Relaxed surfaces of TlAg47S24 (Amm2)

Miller indices refer to the conventional cell with roughly a = 14.6 Å, b = 14.8 Å, c = 13.8 Å. A slab's termination, or an adsorbate's site, needn't be the most stable one. Unless it was free, the lattice is the bulk crystal's, which may come from another functional.

A (001) slab (94 Ag, 48 S and 2 Tl atoms), relaxed in r2SCAN with the first 55 atoms held:
144
Lattice="14.5602 0 0 0 14.6603 0 0 0 27.9842" pbc="T T F"
Ag 0 0 11.419
Ag 4.853 0 11.47
Ag 9.707 0 11.47
Ag 5.093 7.33 11.667
Ag 9.467 7.33 11.667
Ag 7.28 5.449 12.18
Ag 7.28 9.211 12.18
Ag 2.428 1.838 12.323
Ag 7.28 1.848 12.325
Ag 12.132 1.838 12.323
Ag 2.624 5.494 12.285
Ag 11.936 5.494 12.285
Ag 2.624 9.166 12.285
Ag 11.936 9.166 12.285
Ag 2.428 12.823 12.323
Ag 7.28 12.812 12.325
Ag 12.132 12.823 12.323
Ag 0 3.786 13.138
Ag 0 10.874 13.138
Ag 4.849 3.595 13.195
Ag 9.712 3.595 13.195
Ag 4.849 11.066 13.195
Ag 9.712 11.066 13.195
S 2.401 3.692 13.883
S 7.28 3.714 13.869
S 12.159 3.692 13.883
S 7.28 10.946 13.869
S 2.401 10.969 13.883
S 12.159 10.969 13.883
S 0 0 14.101
S 4.829 0 14.154
S 9.731 0 14.154
S 0 7.33 14.333
S 4.86 7.33 14.264
S 9.701 7.33 14.264
Ag 7.28 0 14.799
Ag 2.436 7.33 14.894
Ag 12.124 7.33 14.894
Ag 2.383 0 15.012
Ag 12.178 0 15.012
Ag 7.28 7.33 14.962
Ag 0 1.911 15.572
Ag 0 12.75 15.572
Ag 4.85 1.819 15.759
Ag 9.71 1.819 15.759
Ag 4.871 5.488 15.813
Ag 9.689 5.488 15.813
Ag 4.871 9.173 15.813
Ag 9.689 9.173 15.813
Ag 4.85 12.842 15.759
Ag 9.71 12.842 15.759
Ag 0 5.472 15.866
Ag 0 9.188 15.866
Ag 7.28 3.675 16.568
Ag 7.28 10.985 16.568
S 0 7.33 7.143
S 4.857 0 7.226
S 9.703 0 7.226
S 4.845 7.33 7.216
S 9.715 7.33 7.216
S 0 0 7.319
Ag 7.28 7.33 7.788
Ag 2.442 0 7.929
Ag 7.28 0 7.927
Ag 12.118 0 7.929
Ag 2.409 7.33 7.987
Ag 12.152 7.33 7.987
Ag 0 5.519 8.672
Ag 0 9.142 8.672
Ag 4.865 1.762 8.824
Ag 9.696 1.762 8.824
Ag 4.872 5.552 8.814
Ag 9.688 5.552 8.814
Ag 4.872 9.108 8.814
Ag 9.688 9.108 8.814
Ag 4.865 12.898 8.824
Ag 9.696 12.898 8.824
Ag 0 1.796 8.884
Ag 0 12.864 8.884
Ag 7.28 3.618 9.748
Ag 7.28 11.042 9.748
Ag 2.437 3.643 9.83
Ag 12.123 3.643 9.83
Ag 2.437 11.018 9.83
Ag 12.123 11.018 9.83
S 4.864 3.65 10.295
S 9.696 3.65 10.295
S 0 3.754 10.281
S 0 10.907 10.281
S 4.864 11.01 10.295
S 9.696 11.01 10.295
S 7.28 7.33 10.618
S 2.864 7.33 10.74
S 11.696 7.33 10.74
S 2.431 0 10.765
S 7.28 0 10.775
S 12.13 0 10.765
Tl 0 7.33 11.291
Ag 2.431 3.648 16.613
Ag 12.13 3.648 16.613
Ag 2.431 11.013 16.613
Ag 12.13 11.013 16.613
S 0 3.565 17.321
S 4.856 3.638 17.336
S 9.704 3.638 17.336
S 4.856 11.022 17.336
S 9.704 11.022 17.336
S 0 11.096 17.321
S 7.28 0 17.715
S 2.469 0 17.764
S 12.092 0 17.764
S 2.429 7.33 17.787
S 7.28 7.33 17.826
S 12.131 7.33 17.787
Ag 4.868 0 18.162
Ag 9.692 0 18.162
Ag 0 7.33 18.285
Ag 4.851 7.33 18.282
Ag 9.709 7.33 18.282
Ag 2.516 1.946 19.173
Ag 7.28 1.88 19.21
Ag 12.044 1.946 19.173
Ag 2.419 5.435 19.25
Ag 12.142 5.435 19.25
Ag 2.419 9.225 19.25
Ag 12.142 9.225 19.25
Ag 2.516 12.714 19.173
Ag 12.044 12.714 19.173
Ag 7.28 12.781 19.21
Ag 7.28 5.418 19.27
Ag 7.28 9.242 19.27
Tl 0 0 19.831
Ag 0 3.649 20.153
Ag 4.859 3.67 20.16
Ag 9.701 3.67 20.16
Ag 0 11.012 20.153
Ag 4.859 10.99 20.16
Ag 9.701 10.99 20.16
S 7.28 3.625 20.835
S 2.42 3.656 20.831
S 12.14 3.656 20.831
S 2.42 11.004 20.831
S 7.28 11.036 20.835
S 12.14 11.004 20.831

A (001) slab (94 Ag, 48 S and 2 Tl atoms), relaxed in r2SCAN with the first 56 atoms held:
144
Lattice="14.5602 0 0 0 14.6603 0 0 0 28.0675" pbc="T T F"
Ag 7.28 0 11.407
Ag 2.436 7.33 11.502
Ag 12.124 7.33 11.502
Ag 2.383 0 11.62
Ag 12.178 0 11.62
Ag 7.28 7.33 11.571
Ag 0 1.911 12.18
Ag 0 12.75 12.18
Ag 4.85 1.819 12.368
Ag 9.71 1.819 12.368
Ag 4.871 5.488 12.421
Ag 9.689 5.488 12.421
Ag 4.871 9.173 12.421
Ag 9.689 9.173 12.421
Ag 4.85 12.842 12.368
Ag 9.71 12.842 12.368
Ag 0 5.472 12.475
Ag 0 9.188 12.475
Ag 2.44 3.67 13.226
Ag 7.28 3.675 13.177
Ag 12.12 3.67 13.226
Ag 2.44 10.991 13.226
Ag 7.28 10.985 13.177
Ag 12.12 10.991 13.226
S 0 3.554 13.945
S 0 11.106 13.945
S 4.863 3.646 13.966
S 9.697 3.646 13.966
S 4.863 11.014 13.966
S 9.697 11.014 13.966
S 7.28 0 14.101
S 2.865 0 14.224
S 11.695 0 14.224
S 2.429 7.33 14.255
S 7.28 7.33 14.271
S 12.131 7.33 14.255
Tl 0 0 14.818
Ag 0 7.33 14.929
Ag 4.853 7.33 14.98
Ag 9.707 7.33 14.98
Ag 5.093 0 15.177
Ag 9.467 0 15.177
Ag 7.28 1.881 15.689
Ag 7.28 12.779 15.689
Ag 2.624 1.836 15.794
Ag 11.936 1.836 15.794
Ag 2.428 5.493 15.833
Ag 7.28 5.482 15.834
Ag 12.132 5.493 15.833
Ag 2.428 9.168 15.833
Ag 7.28 9.178 15.834
Ag 12.132 9.168 15.833
Ag 2.624 12.824 15.794
Ag 11.936 12.824 15.794
Ag 0 3.544 16.648
Ag 0 11.117 16.648
Tl 0 7.33 5.967
S 7.28 7.33 7.243
S 2.429 0 7.282
S 7.28 0 7.305
S 12.131 0 7.282
S 2.532 7.33 7.421
S 12.028 7.33 7.421
Ag 0 0 7.912
Ag 4.918 7.33 7.908
Ag 9.642 7.33 7.908
Ag 4.856 0 7.987
Ag 9.704 0 7.987
Ag 2.438 1.744 8.904
Ag 12.122 1.744 8.904
Ag 7.28 1.78 8.895
Ag 7.28 5.584 8.876
Ag 7.28 9.076 8.876
Ag 2.438 12.916 8.904
Ag 7.28 12.881 8.895
Ag 12.122 12.916 8.904
Ag 2.43 5.566 9.002
Ag 12.13 5.566 9.002
Ag 2.43 9.094 9.002
Ag 12.13 9.094 9.002
Ag 4.843 3.698 9.934
Ag 9.717 3.698 9.934
Ag 0 3.885 9.902
Ag 0 10.775 9.902
Ag 4.843 10.963 9.934
Ag 9.717 10.963 9.934
S 7.28 3.692 10.349
S 7.28 10.968 10.349
S 2.411 3.622 10.397
S 12.149 3.622 10.397
S 2.411 11.039 10.397
S 12.149 11.039 10.397
S 0 0 10.723
S 4.83 0 10.779
S 9.73 0 10.779
S 0 7.33 10.92
S 4.865 7.33 10.859
S 9.695 7.33 10.859
Ag 4.851 3.688 16.713
Ag 9.709 3.688 16.713
Ag 4.851 10.972 16.713
Ag 9.709 10.972 16.713
S 2.404 3.64 17.371
S 7.28 3.622 17.365
S 12.156 3.64 17.371
S 2.404 11.021 17.371
S 7.28 11.038 17.365
S 12.156 11.021 17.371
S 0 7.33 17.761
S 4.851 7.33 17.805
S 9.709 7.33 17.805
S 4.861 0 17.899
S 9.699 0 17.899
S 0 0 18
Ag 2.432 0 18.287
Ag 7.28 0 18.32
Ag 12.129 0 18.287
Ag 2.42 7.33 18.296
Ag 7.28 7.33 18.295
Ag 12.14 7.33 18.296
Ag 4.869 1.925 19.327
Ag 9.691 1.925 19.327
Ag 0 5.471 19.27
Ag 4.854 5.454 19.293
Ag 9.707 5.454 19.293
Ag 0 9.19 19.27
Ag 4.854 9.206 19.293
Ag 9.707 9.206 19.293
Ag 4.869 12.736 19.327
Ag 9.691 12.736 19.327
Ag 0 1.933 19.399
Ag 0 12.727 19.399
Ag 2.423 3.719 20.216
Ag 7.28 3.701 20.234
Ag 12.137 3.719 20.216
Ag 2.423 10.942 20.216
Ag 12.137 10.942 20.216
Ag 7.28 10.959 20.234
S 4.852 3.707 20.902
S 9.708 3.707 20.902
S 0 3.761 20.918
S 0 10.899 20.918
S 4.852 10.953 20.902
S 9.708 10.953 20.902

A (120) slab (94 Ag, 48 S and 2 Tl atoms), relaxed in r2SCAN with the first 52 atoms held:
144
Lattice="13.802 0 0 -6.901 16.3013 0 0 0 27.5611" pbc="T T F"
Ag 0.07 4.53 11.609
Ag 6.918 4.559 11.597
Ag 3.482 12.704 11.604
Ag -3.458 12.879 11.694
Ag 0.826 1.563 12.145
S 11.928 1.58 12.11
S 5.027 1.536 12.198
Ag 7.727 1.554 12.163
S -1.409 9.709 12.154
Ag 2.578 9.709 12.154
S 5.26 9.709 12.154
Tl 9.369 9.709 12.154
Ag 10.344 6.539 12.614
Ag 3.482 6.714 12.704
Ag 0.07 14.888 12.699
Ag 6.918 14.859 12.711
S 8.517 3.726 13.224
Ag 4.353 3.762 13.184
Ag 6.171 11.837 13.225
Ag -0.848 11.885 13.249
S 1.905 11.879 13.246
S 1.616 3.709 13.258
Ag 11.254 3.699 13.31
S -5.028 12.268 13.442
Ag 3.339 0.756 13.747
Ag 10.384 0.741 13.777
Ag 0.124 8.873 13.814
Ag 6.73 8.85 13.861
S -1.859 5.928 14.324
Ag 0.875 5.884 14.326
Ag 7.776 5.879 14.335
S -1.479 14.05 14.339
Ag 2.629 14.044 14.336
S 5.312 14.022 14.325
S 5.042 5.904 14.372
Ag -4.075 14.258 14.444
Ag 0.017 2.898 14.896
Ag 6.971 2.89 14.865
Ag 3.482 11.051 14.887
Ag -3.458 11.227 14.974
Ag -2.604 8.115 15.319
S 8.495 8.111 15.328
S -5.151 16.212 15.428
Ag -0.78 16.212 15.428
S 1.92 16.212 15.428
Ag 5.957 16.212 15.428
S 1.594 8.011 15.527
Ag 4.297 8.006 15.536
Ag 3.443 4.894 15.881
Ag 10.383 5.071 15.968
Ag 0.07 13.231 15.99
Ag 6.918 13.223 15.959
S 13.488 0.355 6.915
S 6.066 0.764 7.318
S -2.322 9.528 7.298
S 4.757 9.212 7.35
Ag 1.093 2.206 7.537
Ag 11.614 1.639 7.664
Ag -0.158 10.392 7.892
Ag 6.879 10.074 8.019
S 9.462 2.704 8.136
Ag 3.698 1.036 8.155
S 2.959 3.547 8.229
Ag 6.038 2.921 8.425
Ag 5.357 15.188 8.439
Ag 5.643 7.286 8.472
Ag -1.348 7.735 8.523
Ag -1.404 15.194 8.668
Ag 11.202 4.21 8.848
Ag 4.331 11.316 8.771
Ag 1.06 4.733 8.926
S 1.724 11.504 8.893
Ag -2.559 11.431 8.952
Ag -5.919 16.194 8.983
Ag 9.861 8.713 9.074
S 8.609 11.36 9.123
Ag 7.747 0.626 9.18
Ag 3.235 8.692 9.23
Ag 8.574 4.8 9.288
S 5.923 5.105 9.467
S -0.965 5.661 9.685
Ag 3.547 5.779 9.98
S 5.145 13.385 9.983
Ag 1.08 13.603 10
S -1.647 13.381 10.186
Ag 7.852 13.514 10.16
Ag 10.296 1.934 10.328
Ag 3.738 2.706 10.454
S 8.998 6.934 10.567
Ag 6.759 10.867 10.643
Ag 0.247 10.658 10.65
S 2.009 7.51 10.98
Ag 6.813 7.959 11.109
S 1.744 15.727 11.14
S -5.159 15.727 11.187
Ag 4.401 15.503 11.268
Ag -2.522 15.588 11.257
Ag -0.691 7.468 11.393
Ag 9.456 2.252 16.269
S -1.773 10.188 16.349
Ag 7.64 10.291 16.301
Ag 2.548 2.097 16.379
S 5.277 2.074 16.4
S 12.087 2.099 16.389
Ag 0.911 10.335 16.363
S 4.965 10.122 16.506
Ag 6.864 7.161 16.831
Ag -0.136 7.032 16.909
Ag 2.719 12.822 17.011
Ag -3.394 15.507 16.992
Ag 3.629 15.476 17.003
Ag 6.161 4.273 17.428
Ag -0.509 4.058 17.559
S 8.839 4.309 17.681
S 2.116 4.163 17.758
Ag -2.141 12.182 17.755
S 7.252 12.091 18.141
Ag -2.817 9.041 18.216
S 0.56 12.346 18.237
Ag 12.975 1.025 18.33
Ag 6.415 1.087 18.26
Ag 4.062 8.668 18.441
Ag 4.566 11.532 18.571
Ag 10.045 6.291 18.711
S 5.533 6.375 18.695
Ag -4.522 13.173 18.656
S -1.213 6.082 18.838
S 4.375 14.06 18.864
S -2.462 14.409 18.967
Ag 1.613 2.228 19.086
Ag 8.793 2.332 19.067
Ag 8.53 10.257 19.065
Ag 1.809 10.497 19.144
Ag 6.82 14.641 19.052
Ag 0.174 14.68 19.106
Ag 7.538 7.427 19.533
Ag 0.596 7.496 19.591
Ag 2.734 15.586 19.702
Ag -4.364 15.79 19.684
S 9.622 8.429 20.147
S 0.474 0.489 20.324
S 7.693 0.536 20.267
Tl 3.162 5.608 20.252
S 2.539 8.626 20.384
